Relaxed structures from a DFT study of MoCpN(CO) adsorbed on Mo(110)

They can include metastable forms and reference structures, such as a clean host or a free molecule. Learned potentials proposed many of the starting structures, and made any amorphous part.

A slab (C6H5Mo65NO), relaxed in rev-vdW-DF2 with the first 32 atoms held:
78
Lattice="10.9074 0 0 -3.6358 10.2836 0 0 0 25" pbc="T T F"
Mo 0 0 6
Mo 2.727 0 6
Mo 5.454 0 6
Mo 8.181 0 6
Mo -0.909 2.571 6
Mo 1.818 2.571 6
Mo 4.545 2.571 6
Mo 7.272 2.571 6
Mo -1.818 5.142 6
Mo 0.909 5.142 6
Mo 3.636 5.142 6
Mo 6.363 5.142 6
Mo -2.727 7.713 6
Mo 0 7.713 6
Mo 2.727 7.713 6
Mo 5.454 7.713 6
Mo 0.909 1.285 8.226
Mo 3.636 1.285 8.226
Mo 6.363 1.285 8.226
Mo 9.089 1.285 8.226
Mo 0 3.856 8.226
Mo 2.727 3.856 8.226
Mo 5.454 3.856 8.226
Mo 8.181 3.856 8.226
Mo -0.909 6.427 8.226
Mo 1.818 6.427 8.226
Mo 4.545 6.427 8.226
Mo 7.272 6.427 8.226
Mo -1.818 8.998 8.226
Mo 0.909 8.998 8.226
Mo 3.636 8.998 8.226
Mo 6.363 8.998 8.226
Mo 2.75 0.014 10.439
Mo 5.475 0.025 10.444
Mo 6.345 5.11 10.443
Mo 9.059 5.091 10.423
Mo 0.015 7.723 10.448
Mo 5.446 7.723 10.445
Mo 7.275 2.541 10.45
Mo 1.816 2.576 10.457
Mo 4.54 2.58 10.469
Mo 9.992 2.559 10.477
Mo 0.909 5.148 10.473
Mo 3.61 5.16 10.465
Mo -2.712 7.704 10.481
Mo 2.716 7.724 10.489
Mo -3.618 10.271 10.485
Mo 4.568 10.277 10.474
Mo 0.941 1.269 12.619
Mo 3.658 1.264 12.587
Mo 6.399 1.312 12.594
Mo 9.12 1.322 12.617
Mo 0.092 3.785 12.605
Mo 2.701 3.911 12.624
Mo 5.438 3.855 12.562
Mo -0.907 6.29 12.609
Mo 4.493 6.47 12.629
Mo 7.098 6.462 12.569
Mo 3.735 9.012 12.583
Mo 0.877 9.051 12.636
Mo 8.21 3.912 12.702
Mo 1.849 6.451 12.739
Mo -1.785 9.049 12.685
Mo 6.414 8.991 12.714
N 8.465 5.549 13.858
C -0.371 7.777 14.067
O 0.937 7.841 14.399
Mo -2.285 7.387 14.701
H 6.163 8.972 15.769
C 7.051 8.459 16.135
H -2.318 10.089 16.176
H 6.328 6.354 16.419
C -2.582 9.053 16.371
C 7.132 7.081 16.502
C -1.71 8.041 16.87
C 8.456 6.824 16.964
H -0.662 8.174 17.129
H -2.065 5.863 17.295

A slab (C6H5Mo65NO), relaxed in rev-vdW-DF2 with the first 32 atoms held:
78
Lattice="10.9074 0 0 -3.6358 10.2836 0 0 0 25" pbc="T T F"
Mo 0 0 6
Mo 2.727 0 6
Mo 5.454 0 6
Mo 8.181 0 6
Mo -0.909 2.571 6
Mo 1.818 2.571 6
Mo 4.545 2.571 6
Mo 7.272 2.571 6
Mo -1.818 5.142 6
Mo 0.909 5.142 6
Mo 3.636 5.142 6
Mo 6.363 5.142 6
Mo -2.727 7.713 6
Mo 0 7.713 6
Mo 2.727 7.713 6
Mo 5.454 7.713 6
Mo 0.909 1.285 8.226
Mo 3.636 1.285 8.226
Mo 6.363 1.285 8.226
Mo 9.089 1.285 8.226
Mo 0 3.856 8.226
Mo 2.727 3.856 8.226
Mo 5.454 3.856 8.226
Mo 8.181 3.856 8.226
Mo -0.909 6.427 8.226
Mo 1.818 6.427 8.226
Mo 4.545 6.427 8.226
Mo 7.272 6.427 8.226
Mo -1.818 8.998 8.226
Mo 0.909 8.998 8.226
Mo 3.636 8.998 8.226
Mo 6.363 8.998 8.226
Mo 1.799 2.57 10.447
Mo 6.387 5.154 10.445
Mo -0.933 10.241 10.427
Mo 7.253 10.262 10.431
Mo 8.171 0.012 10.471
Mo -0.893 2.565 10.487
Mo 4.554 2.584 10.468
Mo 7.275 2.581 10.457
Mo -1.791 5.131 10.481
Mo 0.913 5.14 10.474
Mo 3.659 5.167 10.45
Mo -2.722 7.704 10.467
Mo 0.011 7.689 10.452
Mo 2.712 7.722 10.476
Mo 5.452 7.721 10.461
Mo 1.801 10.281 10.484
Mo 3.491 1.259 12.554
Mo 9.044 1.276 12.597
Mo 8.208 3.824 12.614
Mo 2.78 3.959 12.589
Mo -0.847 6.419 12.614
Mo 4.568 6.439 12.596
Mo 7.269 6.393 12.58
Mo 1.822 6.494 12.622
Mo 3.726 8.948 12.602
Mo -1.833 8.991 12.56
Mo 6.366 9.008 12.608
Mo 0.884 1.272 12.667
Mo 6.35 1.285 12.702
Mo 5.461 3.846 12.689
Mo -0.013 3.859 12.715
Mo 0.958 9.09 12.747
N 4.871 0.495 13.907
C 2.394 2.491 14.094
O 1.078 2.529 14.396
Mo 4.356 2.369 14.687
H 5.488 5.028 15.8
H 7.079 2.857 16.039
C 5.176 4.045 16.14
C 6.021 2.901 16.287
C 3.866 3.672 16.566
H 2.988 4.312 16.563
C 5.233 1.832 16.803
H 5.58 0.817 16.985
C 3.903 2.304 16.978
H 3.056 1.723 17.335

A slab (C6H5Mo65NO), relaxed in rev-vdW-DF2 with the first 32 atoms held:
78
Lattice="10.9074 0 0 -3.6358 10.2836 0 0 0 25" pbc="T T F"
Mo 0 0 6
Mo 2.727 0 6
Mo 5.454 0 6
Mo 8.181 0 6
Mo -0.909 2.571 6
Mo 1.818 2.571 6
Mo 4.545 2.571 6
Mo 7.272 2.571 6
Mo -1.818 5.142 6
Mo 0.909 5.142 6
Mo 3.636 5.142 6
Mo 6.363 5.142 6
Mo -2.727 7.713 6
Mo 0 7.713 6
Mo 2.727 7.713 6
Mo 5.454 7.713 6
Mo 0.909 1.285 8.226
Mo 3.636 1.285 8.226
Mo 6.363 1.285 8.226
Mo 9.089 1.285 8.226
Mo 0 3.856 8.226
Mo 2.727 3.856 8.226
Mo 5.454 3.856 8.226
Mo 8.181 3.856 8.226
Mo -0.909 6.427 8.226
Mo 1.818 6.427 8.226
Mo 4.545 6.427 8.226
Mo 7.272 6.427 8.226
Mo -1.818 8.998 8.226
Mo 0.909 8.998 8.226
Mo 3.636 8.998 8.226
Mo 6.363 8.998 8.226
Mo 1.8 2.539 10.443
Mo 4.514 2.52 10.422
Mo 0.901 5.152 10.445
Mo 6.378 5.152 10.448
Mo -2.706 7.737 10.443
Mo 5.477 7.726 10.439
Mo 8.179 0.005 10.457
Mo 10.903 0.009 10.469
Mo 7.271 2.577 10.473
Mo 9.973 2.589 10.465
Mo 3.651 5.133 10.482
Mo 9.079 5.153 10.489
Mo 0.023 7.706 10.474
Mo 2.745 7.7 10.485
Mo -0.906 10.254 10.45
Mo 1.811 10.272 10.477
Mo 6.455 1.214 12.605
Mo 0.893 1.284 12.562
Mo 9.064 1.34 12.624
Mo 5.456 3.719 12.608
Mo -0.051 3.899 12.629
Mo 2.553 3.891 12.569
Mo -0.81 6.441 12.583
Mo 7.24 6.48 12.636
Mo -1.782 9.024 12.594
Mo 0.939 9.034 12.617
Mo 3.668 8.981 12.619
Mo 6.385 8.977 12.587
Mo 3.665 1.34 12.701
Mo 8.212 3.88 12.739
Mo 1.869 6.42 12.714
Mo 4.578 6.477 12.686
N 3.921 2.978 13.858
C 5.994 5.206 14.067
O 7.301 5.269 14.398
Mo 4.082 4.814 14.703
H 1.577 6.302 15.799
C 2.491 5.831 16.156
H 3.959 7.525 16.16
C 3.743 6.48 16.365
H 1.863 3.7 16.465
C 2.636 4.461 16.531
C 4.665 5.51 16.857
C 3.978 4.264 16.972
H 5.71 5.688 17.096
H 4.409 3.322 17.303

A slab (C6H5Mo65NO), relaxed in rev-vdW-DF2 with the first 32 atoms held:
78
Lattice="10.9074 0 0 -3.6358 10.2836 0 0 0 25" pbc="T T F"
Mo 0 0 6
Mo 2.727 0 6
Mo 5.454 0 6
Mo 8.181 0 6
Mo -0.909 2.571 6
Mo 1.818 2.571 6
Mo 4.545 2.571 6
Mo 7.272 2.571 6
Mo -1.818 5.142 6
Mo 0.909 5.142 6
Mo 3.636 5.142 6
Mo 6.363 5.142 6
Mo -2.727 7.713 6
Mo 0 7.713 6
Mo 2.727 7.713 6
Mo 5.454 7.713 6
Mo 0.909 1.285 8.226
Mo 3.636 1.285 8.226
Mo 6.363 1.285 8.226
Mo 9.089 1.285 8.226
Mo 0 3.856 8.226
Mo 2.727 3.856 8.226
Mo 5.454 3.856 8.226
Mo 8.181 3.856 8.226
Mo -0.909 6.427 8.226
Mo 1.818 6.427 8.226
Mo 4.545 6.427 8.226
Mo 7.272 6.427 8.226
Mo -1.818 8.998 8.226
Mo 0.909 8.998 8.226
Mo 3.636 8.998 8.226
Mo 6.363 8.998 8.226
Mo 0.024 0.042 10.428
Mo 2.746 0.022 10.431
Mo 3.612 5.13 10.445
Mo 6.339 5.116 10.449
Mo -2.708 7.713 10.447
Mo 8.198 0.002 10.484
Mo 1.814 2.58 10.467
Mo 4.546 2.563 10.461
Mo 7.287 2.561 10.476
Mo 9.987 2.594 10.452
Mo 9.085 5.144 10.474
Mo 0.882 5.153 10.481
Mo -0.016 7.719 10.487
Mo 2.724 7.703 10.457
Mo 5.445 7.7 10.468
Mo 1.827 10.272 10.471
Mo 0.924 1.293 12.56
Mo 3.633 1.276 12.608
Mo 6.273 1.336 12.602
Mo 5.431 3.845 12.596
Mo 8.177 3.789 12.623
Mo -0.061 3.866 12.614
Mo 2.73 3.891 12.581
Mo 7.218 6.324 12.588
Mo 1.791 6.461 12.613
Mo 0.955 9.008 12.597
Mo 6.508 9.024 12.555
Mo 9.04 1.194 12.747
Mo -0.896 6.426 12.716
Mo 4.538 6.439 12.689
Mo -1.793 9.013 12.667
Mo 3.648 8.999 12.7
N 5.126 9.787 13.907
C 7.605 7.789 14.091
O -1.985 7.754 14.394
Mo 5.644 7.915 14.689
H 4.962 5.141 15.885
H 2.975 6.967 15.955
C 5.062 6.177 16.195
C 4.01 7.14 16.241
C 6.256 6.812 16.649
H 7.237 6.35 16.725
C 4.555 8.365 16.724
H 4.014 9.302 16.836
C 5.941 8.166 16.983
H 6.641 8.915 17.345

A slab (C6H5Mo65NO), relaxed in rev-vdW-DF2 with the first 32 atoms held:
78
Lattice="10.9074 0 0 -3.6358 10.2836 0 0 0 25" pbc="T T F"
Mo 0 0 6
Mo 2.727 0 6
Mo 5.454 0 6
Mo 8.181 0 6
Mo -0.909 2.571 6
Mo 1.818 2.571 6
Mo 4.545 2.571 6
Mo 7.272 2.571 6
Mo -1.818 5.142 6
Mo 0.909 5.142 6
Mo 3.636 5.142 6
Mo 6.363 5.142 6
Mo -2.727 7.713 6
Mo 0 7.713 6
Mo 2.727 7.713 6
Mo 5.454 7.713 6
Mo 0.909 1.285 8.226
Mo 3.636 1.285 8.226
Mo 6.363 1.285 8.226
Mo 9.089 1.285 8.226
Mo 0 3.856 8.226
Mo 2.727 3.856 8.226
Mo 5.454 3.856 8.226
Mo 8.181 3.856 8.226
Mo -0.909 6.427 8.226
Mo 1.818 6.427 8.226
Mo 4.545 6.427 8.226
Mo 7.272 6.427 8.226
Mo -1.818 8.998 8.226
Mo 0.909 8.998 8.226
Mo 3.636 8.998 8.226
Mo 6.363 8.998 8.226
Mo 0.894 5.152 10.447
Mo 3.67 5.159 10.441
Mo 2.721 7.718 10.449
Mo 7.28 10.251 10.448
Mo 5.446 0.004 10.474
Mo 8.18 0.002 10.452
Mo -0.906 2.572 10.47
Mo 1.827 2.566 10.471
Mo 4.562 2.591 10.46
Mo 7.268 2.584 10.479
Mo -1.806 5.13 10.473
Mo 6.391 5.142 10.453
Mo -0.025 7.721 10.474
Mo 5.457 7.712 10.47
Mo 8.182 7.694 10.451
Mo -0.919 10.281 10.458
Mo 6.446 1.213 12.591
Mo 0.831 1.307 12.605
Mo 9.102 1.277 12.619
Mo 8.166 3.817 12.606
Mo 2.648 4.005 12.555
Mo -0.884 6.386 12.587
Mo 1.805 6.448 12.614
Mo 4.561 6.432 12.565
Mo 7.265 6.377 12.603
Mo 0.966 8.969 12.586
Mo 3.641 8.992 12.628
Mo 6.378 8.991 12.563
Mo 3.684 1.244 12.728
Mo 0.012 3.839 12.724
Mo 5.381 3.78 12.732
Mo -1.803 9.03 12.756
N 3.935 2.991 13.884
C 2.202 0.437 14.254
Mo 2.158 2.413 14.702
O -1.621 9.542 14.775
H -0.338 4.114 15.513
C 0.492 3.554 15.948
H 2.098 5.113 16.14
H -0.362 1.494 16.19
C 0.463 2.184 16.345
C 1.766 4.093 16.315
C 1.721 1.87 16.935
C 2.523 3.052 16.924
H 2.019 0.894 17.31
H 3.545 3.134 17.286
